Relaxed crystal structures

ZnSbAsO6 (P312), relaxed in r2SCAN:
{"group": "P312", "cell": {"a": 4.99, "c": 4.505}, "sites": [["Zn", "1a", 0, 0, 0], ["As", "1d", "1/3", "2/3", 0.5], ["Sb", "1f", "2/3", "1/3", 0.5], ["O", "6l", 0.3474, -0.0204, 0.2701]]}

Zn3(AsO4)2 (P-3), relaxed in r2SCAN:
{"group": "P-3", "cell": {"a": 5.191, "c": 7.207}, "sites": [["Zn", "1a", 0, 0, 0], ["Zn", "2d", "1/3", "2/3", 0.7388], ["As", "2d", "1/3", "2/3", 0.2497], ["O", "2d", "1/3", "2/3", 0.477], ["O", "6g", 0.3208, -0.0315, 0.1672]]}
